Relaxed structures: amorphous SiO2/HfO2 with an oxide layer of 50% Li and 50% Pr

Each slab has the added oxide between SiO2 below and HfO2 above. Learned potentials melted, quenched and relaxed it. DFT then relaxed only its middle, for up to 12 steps.

A slab (Hf24Li4O104Pr4Si24), relaxed in r2SCAN:
160
Lattice="10.5 0 0 0 10.5 0 0 0 28" pbc="T T F"
O 2.688 8.373 5.028
O 8.114 7.74 5.125
O 5.634 8.903 5.067
O 0.233 7.231 5.349
O 8.917 5.226 5.36
O 9.83 2.774 5.572
O 2.514 5.866 5.697
Si 4.132 8.754 5.729
O 1.936 1.716 5.848
O 7.098 3.295 5.776
Si 9.237 6.753 5.788
Si 1.753 7.309 5.875
Si 7.04 8.724 5.872
O 4.581 2.198 6.037
O 4.945 4.82 6.018
Si 8.638 3.799 6.073
O 7.721 10.191 6.091
O 3.812 10.216 6.337
O 10.269 0.332 6.444
Si 0.407 1.832 6.399
Si 5.612 3.394 6.441
Si 3.354 1.25 6.549
Si 3.883 5.871 6.593
O 4.424 7.41 6.618
Si 8.854 0.055 7.203
O 9.16 6.843 7.411
O 6.888 8.104 7.393
O 1.863 7.658 7.495
O 8.757 3.938 7.7
O 0.353 2.418 7.938
O 5.71 3.415 8.046
O 3.043 1.366 8.117
O 8.46 1.379 8.053
O 3.432 5.638 8.148
O 9.001 9.326 8.248
Si 8.254 7.881 8.265
Si 9.342 2.672 8.531
Si 2.546 6.866 8.773
Li 9.888 6.253 9.469
Si 5.77 3.284 9.648
O 3.355 8.001 9.558
Si 3.223 1.521 9.687
O 1.401 6.227 9.725
O 8.199 7.194 9.696
O 3.814 0.107 10.146
O 4.288 2.69 10.099
O 9.209 2.91 10.105
O 6.766 2.142 10.281
O 1.851 1.937 10.413
O 5.976 4.604 10.525
Si 3.848 9.082 10.642
O 5.355 8.693 11.035
Si 8.143 2.242 11.207
Si 1.155 5.829 11.346
O 10.066 5.771 11.392
O 1.894 4.373 11.573
Pr 7.745 5.813 11.724
O 8.593 0.82 11.806
Si 1.604 2.769 11.804
O 2.981 9.113 12.003
O 1.885 6.964 12.215
Li 8.394 9.369 12.181
O 0.176 2.442 12.399
O 7.838 3.344 12.382
Pr 4.852 3.459 12.549
O 7.216 7.872 12.562
Si 5.771 8.54 12.615
O 2.761 2.246 12.842
Li 3.255 0.269 13.193
Si 2.836 7.91 13.233
O 4.566 7.521 13.269
O 5.69 9.923 13.401
Hf 9.879 1.004 13.572
O 6.036 5.153 13.605
O 9.669 9.476 13.726
O 5.852 2.438 14.278
O 2.522 9.175 14.306
O 3.708 4.232 14.453
O 2.712 6.748 14.46
O 8.412 1.636 14.627
Hf 7.518 3.426 14.571
O 8.45 5.278 14.638
O 0.813 1.384 14.876
Hf 4.589 5.926 14.852
Hf 2.318 2.74 15.042
O 3.568 0.889 15.082
O 8.058 7.897 15.148
Si 9.525 8.657 15.142
O 1.026 4.29 15.215
O 0.107 7.471 15.344
Pr 6.113 0.409 15.41
Si 3.067 9.942 15.646
Si 7.914 6.378 15.66
Hf 1.403 6.043 15.86
O 6.329 6.136 16.163
O 4.405 9.33 16.328
O 9.457 9.715 16.358
Li 0.247 0.63 16.486
O 7.417 3.131 16.594
O 3.419 5.974 16.663
O 1.91 9.966 16.78
O 2.798 2.795 16.925
O 8.578 6.226 17.165
O 6.97 9.86 17.39
O 1.03 6.14 17.898
O 5.352 1.652 18.13
Hf 6.61 6.019 18.287
Hf 8.722 9.853 18.345
O 10.383 0.562 18.374
Hf 7.017 2.813 18.451
O 5.452 4.318 18.465
O 5.099 7.226 18.548
Hf 3.731 2.77 18.59
Hf 3.233 6.332 18.598
Pr 5.04 9.644 18.595
O 10.383 8.454 18.725
Hf 1.402 9.923 18.689
Hf 9.768 6.617 18.768
O 7.909 7.801 19.13
O 2.786 0.935 19.167
O 7.846 1.088 19.183
O 2.782 4.498 19.233
O 7.936 4.652 19.172
O 2.641 8.202 19.155
O 4.018 2.797 20.812
O 9.269 2.79 20.814
O 4.024 6.29 20.812
O 9.273 6.292 20.811
O 4.023 9.788 20.814
O 9.272 9.789 20.813
O 1.493 2.791 21.009
O 6.743 2.791 21.008
O 1.499 6.293 21.003
O 6.748 6.292 21.011
O 1.496 9.791 21.009
O 6.746 9.79 21.005
Hf 2.609 1.042 21.298
Hf 7.86 1.041 21.298
Hf 2.612 4.542 21.296
Hf 7.86 4.541 21.297
Hf 2.615 8.042 21.297
Hf 7.865 8.041 21.298
Hf 0.023 2.79 22.398
Hf 5.272 2.791 22.395
Hf 0.03 6.291 22.393
Hf 5.277 6.291 22.397
Hf 0.027 9.789 22.397
Hf 5.28 9.789 22.396
O 1.173 1.04 22.825
O 3.983 1.047 22.766
O 6.423 1.039 22.821
O 9.232 1.042 22.77
O 1.173 4.542 22.819
O 3.98 4.544 22.772
O 6.422 4.54 22.822
O 9.233 4.544 22.768
O 1.18 8.039 22.82
O 3.988 8.04 22.771
O 6.429 8.042 22.823
O 9.239 8.042 22.771

A slab (Hf24Li4O104Pr4Si24), relaxed in r2SCAN:
160
Lattice="10.5 0 0 0 10.5 0 0 0 28" pbc="T T F"
O 8.064 9.692 5.057
O 6.904 7.275 5.298
O 8.141 2.042 5.498
O 1.685 6.778 5.568
O 9.667 7.594 5.572
O 1.143 9.414 5.561
O 4.306 6.373 5.694
Si 8.178 8.204 5.762
O 1.596 1.596 5.875
O 2.412 4.269 5.936
Si 8.206 0.493 6.051
Si 0.683 7.931 6.095
Si 2.838 5.842 6.221
O 10.346 3.455 6.25
Si 0.858 0.258 6.443
Si 5.647 7.048 6.35
Si 1.409 3.101 6.508
O 9.749 0.4 6.566
Si 8.802 3.103 6.574
O 8.108 4.556 6.749
O 6.993 0.261 7.146
O 5.395 8.51 7.079
O 7.948 8.412 7.382
O 6.148 6.028 7.498
O 0.767 7.976 7.726
O 2.857 6.079 7.815
Si 6.639 9.309 7.815
O 8.52 2.298 7.971
O 1.36 10.481 7.966
O 1.627 2.932 8.095
Si 7.375 5.182 8.067
Si 0.899 9.18 8.817
O 6.852 3.969 9
O 8.239 6.103 9.104
Si 7.689 2.625 9.308
Si 3.319 5.572 9.276
O 6.213 9.47 9.344
O 3.45 3.986 9.421
Si 2.247 2.903 9.624
O 4.787 6.074 9.729
O 10.124 9.583 9.709
O 6.635 1.516 9.754
O 2.216 8.872 9.789
Li 3.423 10.447 9.81
O 2.686 1.514 10.233
O 2.294 6.311 10.3
O 8.83 2.916 10.408
Si 6.471 0.099 10.515
O 1.286 3.667 10.726
Si 8.101 6.453 10.676
O 9.028 7.728 11.041
Si 2.515 7.76 11.023
Si 9.305 9.364 11.089
O 7.938 10.235 11.106
O 6.646 6.82 11.249
Si 5.066 6.489 11.258
O 4.107 7.791 11.51
O 5.319 0.099 11.592
O 8.765 5.297 11.612
Si 8.844 3.668 11.825
Li 2.642 1.194 12.145
O 1.574 8.088 12.214
Si 1.15 3.933 12.32
O 4.697 5.308 12.342
O 9.866 9.616 12.542
O 7.593 3.136 12.643
O 10.155 3.355 12.672
O 1.245 5.42 12.881
O 2.146 2.901 13.179
Pr 10.265 7.293 13.233
Li 8.178 10.251 13.214
O 2.912 10.373 13.611
Si 5.204 4.879 13.843
O 7.065 8.806 13.75
Pr 5.208 10.223 13.901
O 5.619 3.315 14.09
O 6.503 5.806 14.082
Si 7.172 2.781 14.173
O 7.209 1.16 14.375
Li 2.263 5.379 14.488
O 0.618 1.438 14.8
Si 1.722 2.676 14.791
O 4.088 5.128 15.006
O 0.423 8.668 14.968
Hf 6.822 7.435 15.087
Hf 1.66 10.2 15.064
O 8.162 3.39 15.303
O 1.222 4.081 15.347
O 8.817 7.067 15.351
O 4.943 8.322 15.399
O 2.989 1.928 15.558
Pr 9.087 1.259 16.211
Pr 9.658 4.925 16.607
O 2.864 9.889 16.696
Hf 9.779 8.318 16.797
O 5.988 6.423 16.885
O 0.653 6.776 16.876
O 5.523 3.066 16.97
Hf 4.435 4.892 17.029
O 8.041 9.561 17.005
O 0.263 10.176 16.952
O 5.329 10.429 17.046
O 10.372 2.858 17.247
Hf 4.063 1.595 17.254
Hf 4.273 8.431 17.303
O 3.35 6.522 17.493
O 3.053 3.631 17.719
O 8.629 7.103 17.98
O 7.855 1.483 18.207
O 7.963 4.593 18.305
Hf 6.764 10.275 18.428
O 2.683 1.3 18.602
Hf 1.29 2.969 18.58
Hf 6.731 3.076 18.609
Hf 6.994 6.387 18.616
Hf 1.616 6.792 18.584
Hf 1.501 10.13 18.562
O 5.765 8.368 18.838
O 2.832 8.534 18.828
O 5.437 4.847 19.01
O 0.623 4.925 18.966
O 0.265 8.384 18.956
O 5.422 1.41 19.083
O 0.272 1.244 19.177
O 1.437 3.11 20.694
O 6.693 3.107 20.702
O 1.442 6.606 20.694
O 6.692 6.6 20.699
O 1.437 10.104 20.693
O 6.687 10.11 20.701
O 4.163 3.106 20.887
O 9.413 3.11 20.898
O 4.165 6.606 20.895
O 9.414 6.61 20.89
O 4.161 10.109 20.896
O 9.407 10.107 20.885
Hf 0.023 1.356 21.174
Hf 5.278 1.358 21.185
Hf 0.028 4.861 21.179
Hf 5.279 4.856 21.182
Hf 0.027 8.36 21.175
Hf 5.275 8.358 21.182
Hf 2.689 3.106 22.278
Hf 7.941 3.107 22.288
Hf 2.689 6.605 22.281
Hf 7.943 6.607 22.283
Hf 2.686 10.106 22.28
Hf 7.941 10.106 22.282
O 1.39 1.356 22.646
O 3.832 1.361 22.706
O 6.643 1.361 22.661
O 9.085 1.352 22.702
O 1.392 4.862 22.656
O 3.834 4.852 22.701
O 6.644 4.856 22.66
O 9.087 4.862 22.707
O 1.394 8.358 22.65
O 3.835 8.356 22.706
O 6.646 8.356 22.652
O 9.088 8.359 22.703

A slab (Hf24Li4O104Pr4Si24), relaxed in r2SCAN:
160
Lattice="10.5 0 0 0 10.5 0 0 0 28" pbc="T T F"
O 3.106 8.949 5.007
O 0.48 10.253 5.036
O 5.95 8.423 5.158
O 4.925 0.256 5.487
O 8.492 9.428 5.595
O 8.967 1.576 5.736
Si 4.584 9.181 5.685
Si 1.683 9.349 5.73
O 7.892 6.78 5.833
Si 9.61 0.079 5.914
Si 7.364 8.308 6.002
O 0.907 7.991 6.123
O 6.48 2.259 6.25
O 8.209 4.13 6.426
O 10.202 5.732 6.546
Si 5.309 1.259 6.691
Si 8.014 2.541 6.658
Si 8.597 5.654 6.777
O 2.145 10.183 7.042
O 3.987 2.076 7.06
Si 0.682 6.831 7.202
O 4.511 8.769 7.279
O 10.131 0.107 7.472
O 2.105 6.207 7.573
O 7.072 8.589 7.585
Si 1.116 0.447 8.035
O 5.833 0.377 7.954
O 1.533 2.036 8.02
O 8.243 2.182 8.23
Si 5.747 9.278 8.224
Si 3.064 2.583 8.258
O 3.358 4.165 8.326
O 8.265 6.064 8.327
O 0.012 7.313 8.606
Si 2.675 5.5 8.893
O 5.985 3.298 9.33
Si 9.136 6.936 9.395
O 1.208 0.099 9.615
O 3.418 1.583 9.601
Si 7.334 2.558 9.595
O 3.585 6.689 9.567
O 5.537 8.605 9.677
Li 8.554 10.442 9.873
O 1.683 4.872 10.014
O 8.72 8.377 10.027
Si 4.154 8.026 10.313
Si 2.611 0.352 10.419
O 7.203 1.141 10.361
O 3.259 9.371 10.365
Li 4.916 2.53 10.573
O 9.175 5.902 10.645
O 8.208 3.419 10.827
Si 2.015 4.322 11.496
Si 8.33 4.875 11.546
Si 9.265 8.685 11.612
O 3.309 3.366 11.711
O 4.386 7.494 11.836
O 9.007 10.256 11.802
O 0.204 8.155 11.898
O 2.517 0.874 11.959
O 0.734 3.535 12.028
O 6.854 5.376 12.065
O 2.329 5.689 12.331
O 5.048 1.628 12.496
O 8.074 7.909 12.453
Pr 7.487 1.222 12.641
Si 3.512 1.998 12.693
Si 3.567 6.597 12.886
Li 0.991 7.054 12.934
O 9.179 4.758 12.956
Si 10.276 3.628 13.348
O 9.553 2.206 13.633
O 4.617 5.54 13.579
Si 6.296 5.504 13.583
O 2.714 7.492 13.904
Si 7.593 8.179 13.942
O 6.681 9.525 14.062
O 2.987 2.31 14.205
O 6.672 4.215 14.44
O 6.715 6.868 14.366
O 0.717 3.903 14.643
O 8.907 8.345 14.887
O 6.653 1.562 15.049
O 3.638 9.92 15.1
Pr 0.773 1.433 15.169
Hf 5.488 10.445 15.426
Pr 3.539 4.234 15.706
Hf 2.869 8.188 15.778
Hf 7.437 3.166 15.978
Li 0.26 5.034 16.014
O 3.88 6.482 16.217
O 1.069 7.005 16.335
O 1.109 9.677 16.26
O 9.152 1.782 16.417
O 8.852 4.586 16.434
Hf 10.006 8.34 16.482
O 5.542 8.961 16.814
O 5.549 3.859 16.927
O 5.231 1.042 17.28
O 1.749 1.556 17.375
O 1.79 4.572 17.367
O 8.848 7.027 17.608
O 8.896 9.766 17.616
O 2.937 8.383 17.889
Pr 5.404 6.594 18.046
O 7.552 2.991 18.162
Hf 8.934 1.373 18.32
Hf 1.709 10.066 18.272
Hf 8.878 4.788 18.369
Hf 1.75 6.619 18.373
Hf 5.49 2.563 18.554
O 0.43 8.39 18.597
Hf 5.399 9.913 18.557
Hf 1.68 3.042 18.683
O 10.108 3.112 18.709
O 3.672 3.13 18.846
Hf 8.659 8.351 19.033
O 3.544 0.098 19.137
O 6.958 0.642 19.116
O 7.141 5.493 19.128
O 0.09 5.688 19.147
O 3.474 5.925 19.12
O 6.713 8.429 19.07
O 0.112 0.489 19.167
O 1.796 1.827 20.73
O 5.297 1.827 20.733
O 8.797 1.828 20.733
O 1.798 7.079 20.739
O 5.297 7.075 20.736
O 8.8 7.079 20.736
O 5.299 4.548 20.93
O 1.8 4.552 20.928
O 8.8 4.552 20.933
O 1.8 9.8 20.931
O 5.3 9.798 20.928
O 8.798 9.8 20.93
Hf 0.048 0.415 21.214
Hf 3.551 0.413 21.213
Hf 7.05 0.415 21.216
Hf 0.049 5.667 21.221
Hf 3.55 5.665 21.218
Hf 7.05 5.664 21.218
Hf 1.799 3.077 22.316
Hf 5.298 3.076 22.319
Hf 8.799 3.077 22.319
Hf 1.798 8.329 22.323
Hf 5.299 8.328 22.32
Hf 8.798 8.328 22.32
O 0.049 1.782 22.686
O 3.549 1.781 22.684
O 7.05 1.781 22.69
O 0.052 4.222 22.743
O 3.549 4.223 22.743
O 7.048 4.222 22.745
O 0.048 7.033 22.694
O 3.55 7.032 22.692
O 7.049 7.032 22.689
O 0.048 9.475 22.743
O 3.55 9.474 22.744
O 7.047 9.473 22.744

A slab (Hf24Li4O104Pr4Si24), relaxed in r2SCAN:
160
Lattice="10.5 0 0 0 10.5 0 0 0 29" pbc="T T F"
O 5.563 3.87 5.479
O 8.309 4.967 5.493
O 2.836 3.386 5.713
O 0.028 6.51 5.753
O 0.514 9.245 5.868
O 0.252 3.848 5.976
O 1.137 1.319 6.171
Si 7.028 4.199 6.181
Si 9.777 5.136 6.215
O 6.629 0.207 6.373
O 9.182 0.542 6.392
O 7.637 2.713 6.389
Si 1.472 2.885 6.45
Si 4.324 3.213 6.355
O 4.456 1.588 6.484
O 4.326 9.26 6.532
Si 0.607 7.782 6.583
Si 0.201 0.11 6.704
Si 5.103 0.162 6.925
Si 7.81 1.194 6.889
O 2.194 7.564 6.901
O 6.644 5.121 7.476
Si 3.623 8.075 7.472
O 4.559 6.758 7.685
O 4.365 4.037 7.778
O 9.522 5.233 7.802
O 10.154 7.907 7.906
O 1.792 2.909 8.041
Si 5.218 5.362 8.244
O 0.399 10.289 8.325
O 5.194 0.178 8.533
O 7.838 1.337 8.491
O 3.38 8.829 8.897
Si 10.381 8.952 9.138
O 9.753 2.965 9.324
Si 9.693 4.759 9.302
Si 1.103 3.131 9.492
Si 4.607 9.627 9.597
O 0.802 4.739 9.677
Si 8.489 1.928 9.837
O 5.256 5.666 9.853
O 5.524 8.324 9.932
O 9.054 8.852 10.064
O 1.075 8.49 10.161
O 8.719 5.37 10.294
O 9.137 0.738 10.678
O 1.622 2.362 10.733
Si 4.897 7.023 10.731
O 7.511 2.691 10.854
O 4.247 10.497 10.883
Li 7.782 6.65 11.083
O 3.32 7.188 11.057
Si 8.717 9.806 11.347
Si 1.904 7.996 11.515
Li 10.383 5.926 11.672
O 7.207 9.392 11.734
O 5.863 7.091 12.058
O 2.456 9.312 12.333
Si 3.795 10.191 12.409
Si 7.214 2.639 12.482
O 0.988 7.161 12.48
O 8.785 6.495 12.586
O 5.648 2.365 12.681
O 9.585 9.8 12.716
O 10.193 4.314 12.838
Si 6.361 8.482 12.842
Pr 1.403 2.815 13.03
O 8.109 1.456 13.147
O 7.535 4.09 13.15
O 5.03 9.419 13.144
O 3.478 1.041 13.217
Si 8.872 5.08 13.365
Si 4.46 2.29 13.832
O 3.454 3.524 13.799
Si 9.301 0.564 13.873
O 0.186 1.278 14.128
O 7.139 8.273 14.185
Pr 9.726 7.816 14.397
O 8.807 5.55 14.913
O 8.772 10.201 15.124
O 5.088 1.898 15.238
Li 2.787 8.412 15.637
Pr 6.803 4.525 15.706
Pr 6.218 10.133 15.721
O 0.941 8.093 15.884
O 8.016 2.752 16.02
O 4.631 8.504 15.987
Li 10.112 10.3 16.433
O 6.747 6.247 17.482
O 6.154 1.042 17.636
O 2.874 6.554 17.615
O 10.059 1.21 17.669
O 2.864 1.246 17.761
O 6.261 3.649 17.804
O 2.898 3.726 17.812
O 9.8 6.509 17.755
O 6.539 8.916 17.786
O 2.788 9.036 17.808
O 9.709 9.035 17.78
Hf 8.335 2.464 17.927
O 10.018 3.714 17.859
Hf 1.079 7.707 17.907
Hf 4.494 7.833 17.877
Hf 4.588 2.374 18.173
Hf 1.196 2.46 18.239
Hf 8.155 7.611 18.259
Hf 2.934 5.176 19.228
Hf 6.411 5.063 19.285
Hf 9.918 5.121 19.314
O 4.741 6.241 19.285
Hf 6.377 10.333 19.303
Hf 9.878 10.347 19.322
Hf 2.848 10.358 19.318
O 8.119 0.952 19.351
O 1.162 6.223 19.43
O 1.128 1.017 19.648
O 4.614 1.01 19.639
O 8.145 3.715 19.664
O 8.121 6.244 19.704
O 1.063 8.962 19.687
O 4.63 8.982 19.651
O 1.175 3.734 19.805
O 4.637 3.719 19.765
O 8.124 8.965 19.817
O 2.886 4.869 21.431
O 6.385 4.868 21.431
O 9.887 4.874 21.437
O 2.877 10.119 21.418
O 6.382 10.117 21.417
O 9.88 10.12 21.418
O 2.881 2.342 21.622
O 6.384 2.341 21.619
O 9.883 2.346 21.626
O 2.885 7.589 21.614
O 6.383 7.587 21.615
O 9.884 7.592 21.623
Hf 1.134 3.46 21.919
Hf 4.633 3.457 21.911
Hf 8.133 3.46 21.916
Hf 1.135 8.708 21.899
Hf 4.634 8.706 21.897
Hf 8.133 8.705 21.901
Hf 2.88 0.867 23.006
Hf 6.381 0.867 23.004
Hf 9.88 0.867 23.007
Hf 2.887 6.123 23.013
Hf 6.384 6.121 23.014
Hf 9.886 6.124 23.019
O 1.131 2.014 23.44
O 4.631 2.015 23.435
O 8.13 2.015 23.438
O 1.141 4.827 23.394
O 4.637 4.826 23.386
O 8.134 4.826 23.391
O 1.138 7.27 23.433
O 4.635 7.271 23.433
O 8.133 7.269 23.435
O 1.129 10.073 23.374
O 4.632 10.074 23.369
O 8.13 10.073 23.374

A slab (Hf24Li4O104Pr4Si24), relaxed in r2SCAN:
160
Lattice="10.5 0 0 0 10.5 0 0 0 28" pbc="T T F"
O 8.124 0.929 5.041
O 9.106 3.44 5.242
O 7.974 6.078 5.185
O 0.269 1.223 5.313
O 7.489 8.835 5.258
O 5.513 0.102 5.355
Si 9.298 1.867 5.68
Si 7.098 10.354 5.703
O 2.879 0.58 5.854
O 4.642 2.486 5.946
Si 7.268 7.373 5.939
Si 8.251 4.642 5.964
O 5.643 7.14 5.979
O 1.047 9.253 6.118
Si 1.318 0.357 6.234
Si 4.408 0.924 6.238
O 6.774 4.021 6.164
O 4.247 4.987 6.201
O 2.831 7.26 6.298
Si 5.257 3.793 6.633
Si 4.265 6.544 6.621
Si 1.547 7.996 7.024
O 7.22 0.104 7.315
O 9.171 1.807 7.3
O 0.276 7.023 7.307
O 9.016 5.047 7.353
O 8.074 7.434 7.372
O 4.71 0.629 7.828
O 1.049 0.831 7.771
Si 9.333 6.546 7.927
O 5.75 8.758 8.132
O 5.366 3.629 8.245
O 4.401 6.579 8.243
O 2.059 8.61 8.432
Si 6.03 10.327 8.369
Si 10.263 1.562 8.452
O 2.837 3.448 8.805
O 10.437 3.019 9.207
Si 5.079 7.691 9.195
Si 4.284 3.416 9.411
O 9.366 6.511 9.549
O 9.514 0.737 9.626
O 6.286 0.252 9.923
Pr 1.36 4.806 9.863
Si 2.318 8.357 9.996
O 3.964 8.359 10.121
O 4.838 4.728 10.235
O 6.088 6.997 10.287
O 4.588 2.151 10.409
O 1.642 7.019 10.449
Pr 8.768 2.455 10.835
O 7.584 5.023 10.85
Si 6.024 5.504 10.945
O 1.985 9.704 10.884
Si 5.394 0.959 11.117
Si 8.922 6.025 11.053
O 10.006 4.941 11.531
O 2.708 4.502 11.646
O 4.448 10.37 11.871
O 8.668 7.2 12.148
O 6.465 1.584 12.207
Si 2.888 9.949 12.196
O 5.547 5.168 12.482
O 10.03 2.616 12.604
Si 3.896 4.688 12.664
O 2.339 0.852 12.906
O 2.829 8.528 13.036
O 4.121 3.178 13.323
Hf 10.465 4.395 13.573
O 1.049 6.207 13.574
O 3.635 5.943 13.694
Li 5.666 8.749 13.706
Si 2.868 2.226 13.767
Si 2.399 7.045 13.83
Si 8.473 7.09 13.814
O 8.304 0.79 13.894
Si 6.759 1.309 13.879
O 1.612 3.198 13.94
O 8.688 5.481 14.106
O 6.906 7.341 14.197
Pr 0.003 1.178 14.349
O 5.911 0.004 14.361
O 9.412 8.013 14.773
O 6.464 2.596 14.856
O 9.812 3.236 15.149
Pr 6.366 5.171 15.09
Li 7.6 9.883 15.133
O 3.085 1.559 15.198
O 2.581 7.523 15.329
Li 4.437 0.196 15.526
O 0.853 1.573 16.701
O 4.609 3.983 16.674
O 8.176 1.588 16.84
O 7.864 4.162 16.784
Hf 9.767 8.237 16.828
O 4.278 9.257 16.837
O 8.132 9.43 16.836
O 0.978 9.461 16.755
O 1.249 4.024 16.928
O 4.707 1.437 16.97
Hf 2.813 2.546 17.006
Hf 6.388 2.533 17.074
Hf 9.797 2.916 17.122
Hf 2.588 8.166 17.161
O 6.094 6.176 17.418
O 0.727 6.939 17.455
Li 6.777 8.027 17.537
O 8.543 7.005 17.796
O 3.096 6.461 18.181
Hf 4.61 5.151 18.334
Hf 0.947 0.229 18.404
Hf 8.107 0.171 18.419
Hf 1.294 5.308 18.397
Hf 7.878 5.332 18.394
Hf 4.642 10.477 18.413
O 2.741 1.25 18.486
O 6.406 1.267 18.666
O 9.82 1.448 18.716
O 9.785 4.355 18.706
O 9.85 9.315 18.823
O 2.913 3.951 18.852
O 6.277 3.962 18.875
O 2.713 9.274 18.919
O 6.305 9.251 18.901
O 1.063 5.182 20.531
O 4.56 5.191 20.529
O 8.059 5.192 20.531
O 1.06 10.432 20.527
O 4.559 10.439 20.524
O 8.059 10.44 20.526
O 1.062 2.656 20.721
O 4.561 2.664 20.724
O 8.063 2.666 20.719
O 1.06 7.906 20.712
O 4.561 7.913 20.726
O 8.059 7.913 20.724
Hf 2.81 3.778 21.014
Hf 6.312 3.782 21.009
Hf 9.814 3.78 21.013
Hf 2.809 9.027 21.005
Hf 6.31 9.03 21.011
Hf 9.811 9.029 21.006
Hf 1.06 1.189 22.112
Hf 4.559 1.192 22.11
Hf 8.06 1.196 22.108
Hf 1.06 6.444 22.11
Hf 4.559 6.442 22.115
Hf 8.06 6.445 22.115
O 2.808 2.338 22.542
O 6.313 2.342 22.534
O 9.81 2.341 22.539
O 2.813 5.149 22.485
O 6.308 5.151 22.483
O 9.81 5.151 22.484
O 2.805 7.591 22.537
O 6.31 7.593 22.543
O 9.814 7.593 22.535
O 2.809 10.397 22.477
O 6.307 10.402 22.48
O 9.809 10.399 22.479

A slab (Hf24Li4O104Pr4Si24), relaxed in r2SCAN:
160
Lattice="10.5 0 0 0 10.5 0 0 0 28" pbc="T T F"
O 7.371 4.934 5.096
O 4.651 5.591 5.068
O 1.428 1.684 5.343
O 9.384 2.866 5.337
O 2.756 3.813 5.304
O 6.246 7.569 5.282
O 9.777 0.232 5.607
Si 6.162 5.963 5.585
O 4.251 1.66 5.77
Si 10.389 1.69 5.911
O 6.855 2.518 5.947
Si 8.045 3.649 5.924
Si 3.29 5.213 5.886
O 2.093 6.323 5.899
O 6.211 10.37 5.908
Si 2.782 2.344 5.992
O 8.3 8.687 6.056
O 0.492 8.458 6.246
Si 6.706 8.83 6.228
Si 5.757 1.38 6.383
Si 9.676 9.382 6.491
Si 1.117 7.121 6.937
O 6.214 5.723 7.19
O 8.59 4.231 7.364
O 3.717 4.89 7.417
O 10.267 6.33 7.423
O 10.495 1.789 7.543
O 2.528 2.356 7.61
O 6.161 8.542 7.725
O 5.701 1.542 7.996
O 9.468 9.701 8.062
O 0.676 4.146 8.228
Si 9.78 4.975 8.189
Si 5.046 5.304 8.222
O 2.06 7.514 8.208
Si 1.121 2.605 8.384
O 5.474 4.034 9.098
O 4.725 6.578 9.105
Si 5.47 8.012 9.087
Si 5.497 2.434 9.303
O 8.966 5.701 9.445
O 4.085 8.891 9.512
Si 2.432 8.332 9.582
O 1.187 9.411 9.62
Si 10.046 9.577 9.593
O 1.535 1.953 9.799
O 6.778 7.735 10.037
O 4.182 1.948 10.071
O 6.822 2.141 10.183
O 9.355 8.228 10.237
Si 8.309 6.953 10.335
O 9.68 0.477 10.377
Si 2.784 1.657 10.831
O 2.374 7.548 10.994
Li 4.506 9.849 11.415
O 2.845 0.223 11.507
O 0.032 3.064 11.485
Si 9.851 1.545 11.627
Si 6.884 1.695 11.717
O 1.762 5.155 11.736
O 7.883 6.252 11.715
O 6.552 0.123 11.812
O 2.654 2.808 11.993
O 4.297 6.09 12.1
O 8.386 2.01 12.161
Si 2.699 6.427 12.17
Si 1.298 3.707 12.327
Li 4.338 4.106 12.364
O 5.78 2.478 12.614
Hf 6.183 6.969 12.656
O 0.025 0.851 12.873
O 5.223 8.817 12.899
O 7.712 8.5 12.983
Si 6.617 9.651 13.166
Pr 1.754 9.957 13.512
O 2.215 6.913 13.615
Li 8.999 7.165 13.803
O 1.027 3.659 13.896
O 10.478 8.452 14.083
Si 5.799 2.923 14.217
O 4.647 4.057 14.231
Li 9.168 9.782 14.199
O 6.533 6.467 14.401
O 6.955 10.475 14.496
O 7.25 3.474 14.582
Pr 9.463 2.637 14.86
O 2.464 0.933 15.079
O 5.289 1.803 15.277
Hf 1.049 7.396 15.29
O 10.075 0.514 15.382
O 10.005 5.966 15.386
O 2.523 8.803 15.483
Pr 2.873 3.136 15.557
Pr 6.274 5.239 16.267
Hf 6.367 0.502 16.463
O 8.116 1.576 16.669
O 0.657 3.414 16.816
Hf 2.646 10.404 16.762
O 0.383 8.827 16.88
O 8.28 4.238 16.989
O 4.359 4.254 17.03
O 4.705 9.735 16.988
O 7.867 9.446 17.052
Hf 10.111 5.213 17.225
Hf 9.652 0.129 17.256
O 1.33 6.427 17.339
O 3.43 1.695 17.47
O 1.092 0.723 17.786
O 6.139 7.14 17.849
O 6.115 1.728 18.111
O 9.366 6.836 18.282
Hf 7.881 2.84 18.423
Hf 4.694 8.404 18.45
Hf 4.48 3.032 18.545
Hf 0.736 7.916 18.567
Hf 7.868 8.165 18.575
O 9.504 1.631 18.74
Hf 0.865 2.56 18.693
O 2.665 8.863 18.732
O 6.266 4.101 19.003
O 9.857 4.097 19.023
O 9.639 9.284 19.04
O 2.58 3.684 19.097
O 6.218 9.389 19.101
O 0.924 0.62 20.624
O 4.418 0.618 20.618
O 7.927 0.621 20.616
O 0.924 5.868 20.62
O 4.422 5.869 20.62
O 7.925 5.872 20.618
O 0.922 3.346 20.814
O 4.419 3.348 20.809
O 7.921 3.349 20.811
O 0.925 8.595 20.812
O 4.42 8.597 20.816
O 7.924 8.601 20.812
Hf 2.671 4.467 21.105
Hf 6.171 4.466 21.103
Hf 9.671 4.466 21.103
Hf 2.672 9.716 21.109
Hf 6.172 9.715 21.103
Hf 9.675 9.717 21.105
Hf 0.922 1.882 22.205
Hf 4.42 1.881 22.199
Hf 7.922 1.88 22.198
Hf 0.922 7.131 22.203
Hf 4.422 7.13 22.204
Hf 7.923 7.133 22.2
O 2.673 0.593 22.578
O 6.173 0.591 22.569
O 9.672 0.592 22.575
O 2.672 3.034 22.631
O 6.169 3.031 22.625
O 9.669 3.033 22.629
O 2.672 5.841 22.575
O 6.173 5.842 22.572
O 9.673 5.843 22.572
O 2.671 8.283 22.636
O 6.172 8.282 22.629
O 9.673 8.284 22.63
